Relaxed structures from a DFT study of a free-standing (112) film of 8 cation layers cut from tetragonal (P42/nmc) Hf0.5Zr0.5O2; indexed on a 3.6 × 3.6 × 5.2 Å cell, Hf and Zr in alternate planes, with 1 HF taken up on each face per 37 Å² cell

They can include metastable forms, forms that only their symmetry keeps from distorting, and reference structures, such as a clean host or a free molecule. Many lattices were held, and may come from another functional. Learned potentials proposed many of the starting structures, and made any amorphous part.

A film (2 F, 2 H, 8 Hf, 32 O and 8 Zr atoms), relaxed in r2SCAN+rVV10:
52
Lattice="5.0625 0 0 0 7.2434 0 0 0 30.5" pbc="T T F"
H 1.774 1.857 7.014
F 2.126 3.678 7.2
O 1.806 1.012 7.482
O 3.983 5.77 8.711
Zr 2.771 0.266 8.976
Hf 2.775 4.126 8.965
O 3.76 2.252 9.141
O 1.564 5.837 9.099
O 1.331 3.637 10.347
Zr 0.142 5.802 10.463
O 1.43 0.701 10.639
O 3.988 0.207 10.769
Hf 4.957 2.191 10.802
O 3.887 4.213 10.884
O 3.606 2.127 12.341
O 1.126 5.682 12.267
Hf 2.471 0.414 12.494
Zr 2.493 4.051 12.513
O 1.101 2.423 12.65
O 3.547 5.967 12.847
O 1.18 0.28 14.103
O 3.758 3.884 14.155
Hf 4.997 5.893 14.263
Zr 5.022 2.251 14.367
O 3.729 0.647 14.456
O 1.242 4.283 14.468
O 1.249 2.126 15.983
O 3.856 5.721 15.977
Hf 2.533 4.156 16.063
Zr 2.573 0.511 16.18
O 3.798 2.544 16.29
O 1.348 6.098 16.334
O 4.084 0.454 17.54
O 1.42 3.956 17.782
Hf 0.018 2.347 17.914
Zr 0.048 5.978 17.952
O 3.991 4.249 18.123
O 1.411 0.736 18.196
O 3.73 2.149 19.554
Zr 2.626 4.209 19.654
O 3.581 6.24 19.652
O 1.074 5.695 19.833
Hf 2.375 0.633 19.995
O 1.225 2.721 20.113
O 3.858 4.177 21.287
O 0.965 0.544 21.37
Hf 4.805 6.147 21.442
Zr 4.823 2.259 21.522
O 3.596 0.614 21.736
O 0.649 5.446 22.989
F 0.377 2.739 23.293
H 0.646 4.622 23.486

A film (2 F, 2 H, 8 Hf, 32 O and 8 Zr atoms), relaxed in r2SCAN+rVV10:
52
Lattice="5.0625 0 0 0 7.2434 0 0 0 30.6" pbc="T T F"
H 1.779 1.853 7.016
F 2.114 3.67 7.211
O 1.811 1.005 7.48
O 3.984 5.768 8.714
Zr 2.774 0.264 8.978
Hf 2.776 4.124 8.97
O 3.76 2.251 9.146
O 1.565 5.835 9.101
O 1.333 3.638 10.353
Zr 0.144 5.801 10.466
O 1.431 0.699 10.641
O 3.989 0.205 10.774
Hf 4.958 2.19 10.808
O 3.888 4.213 10.888
O 3.604 2.127 12.344
O 1.125 5.682 12.273
Hf 2.473 0.413 12.496
Zr 2.494 4.05 12.516
O 1.099 2.423 12.654
O 3.545 5.967 12.857
O 1.183 0.284 14.105
O 3.763 3.885 14.159
Hf 5.002 5.892 14.27
Zr 5.025 2.25 14.377
O 3.733 0.645 14.463
O 1.245 4.276 14.469
O 1.248 2.122 15.999
O 3.855 5.72 15.987
Hf 2.535 4.152 16.063
Zr 2.572 0.507 16.179
O 3.799 2.546 16.295
O 1.337 6.098 16.317
O 4.078 0.458 17.545
O 1.409 3.973 17.774
Hf 0.018 2.341 17.933
Zr 0.045 5.977 17.946
O 3.985 4.245 18.131
O 1.396 0.692 18.194
O 3.695 2.158 19.559
Zr 2.611 4.19 19.644
O 3.555 6.247 19.64
O 1.043 5.659 19.869
Hf 2.35 0.642 19.996
O 1.184 2.683 20.038
O 3.834 4.202 21.288
O 0.944 0.517 21.376
Hf 4.739 6.163 21.426
Zr 4.828 2.266 21.532
O 3.568 0.589 21.737
O 0.573 2.913 23.147
F 0.325 5.608 23.165
H 0.597 3.775 23.584

A film (2 F, 2 H, 8 Hf, 32 O and 8 Zr atoms), relaxed in r2SCAN+rVV10:
52
Lattice="5.0625 0 0 0 7.2434 0 0 0 30.7" pbc="T T F"
H 1.916 2.706 7.022
F 2.129 0.822 7.461
O 1.953 3.541 7.5
O 3.99 5.797 8.904
Hf 2.754 4.119 9.138
Zr 2.825 0.247 9.179
O 3.762 2.226 9.34
O 1.568 5.861 9.276
O 1.349 3.672 10.592
Zr 0.158 5.783 10.653
O 1.455 0.731 10.793
O 4.011 0.196 10.976
Hf 4.963 2.204 11.001
O 3.907 4.203 11.071
O 3.605 2.131 12.525
O 1.138 5.72 12.456
Hf 2.47 0.415 12.685
Zr 2.496 4.054 12.694
O 1.108 2.403 12.848
O 3.546 5.961 13.037
O 1.2 0.275 14.317
O 3.766 3.88 14.342
Hf 4.999 5.896 14.447
O 3.74 0.644 14.638
Zr 5.026 2.252 14.563
O 1.253 4.292 14.645
O 1.262 2.137 16.169
O 3.875 5.715 16.164
Hf 2.538 4.157 16.25
Zr 2.576 0.513 16.365
O 3.807 2.544 16.478
O 1.373 6.089 16.541
O 4.095 0.452 17.721
O 1.427 3.95 17.975
Hf 0.023 2.347 18.106
Zr 0.052 5.976 18.141
O 3.995 4.249 18.312
O 1.421 0.742 18.383
O 3.737 2.147 19.743
Zr 2.63 4.209 19.843
O 3.588 6.242 19.84
O 1.081 5.698 20.023
Hf 2.379 0.632 20.184
O 1.232 2.72 20.306
O 3.864 4.177 21.475
O 0.969 0.544 21.561
Hf 4.809 6.147 21.631
Zr 4.828 2.258 21.711
O 3.6 0.614 21.926
O 0.653 5.448 23.178
F 0.387 2.742 23.479
H 0.651 4.625 23.678

A film (2 F, 2 H, 8 Hf, 32 O and 8 Zr atoms), relaxed in r2SCAN+rVV10:
52
Lattice="5.0625 0 0 0 7.2434 0 0 0 30.6" pbc="T T F"
H 3.073 5.348 7.02
F 2.601 7.231 7.095
O 3.133 4.537 7.537
O 0.983 2.137 8.753
Zr 2.231 0.472 8.93
O 3.424 2.182 9.093
Hf 2.208 3.803 9.064
O 1.331 5.764 9.282
O 3.924 7.209 10.008
Hf 4.831 2.053 10.484
O 3.557 4.175 10.69
Zr 5.003 5.705 10.764
O 1.297 0.679 10.949
O 1.012 3.686 10.911
O 3.967 1.654 12.307
O 1.15 5.811 12.417
Zr 2.396 4.122 12.574
O 3.661 6.059 12.576
Hf 2.329 0.425 12.728
O 1.575 2.349 13.211
O 4.16 3.877 13.712
Hf 4.89 5.805 14.243
Zr 4.874 2.083 14.331
O 1.082 0.219 14.435
O 3.609 0.42 14.582
O 1.616 4.683 14.558
O 1.077 2.345 16.019
O 4.147 5.325 16.043
O 3.613 2.546 16.164
Zr 2.343 0.681 16.27
Hf 2.36 4.203 16.357
O 1.628 6.131 16.887
O 4.108 0.416 17.387
Hf 4.86 2.34 17.872
O 1.13 3.95 18.024
Zr 4.928 5.886 18.027
O 3.682 4.197 18.185
O 1.437 1.112 18.293
O 3.832 2.083 19.652
O 3.544 6.323 19.689
Zr 2.473 4.304 19.837
O 1.027 5.835 19.91
Hf 2.3 0.712 20.115
O 1.395 2.799 20.593
O 3.867 4.244 21.314
O 0.894 0.583 21.508
Hf 4.74 6.206 21.536
Zr 4.764 2.291 21.672
O 3.515 0.627 21.848
O 0.604 5.473 23.064
F 0.065 2.778 23.507
H 0.543 4.661 23.58
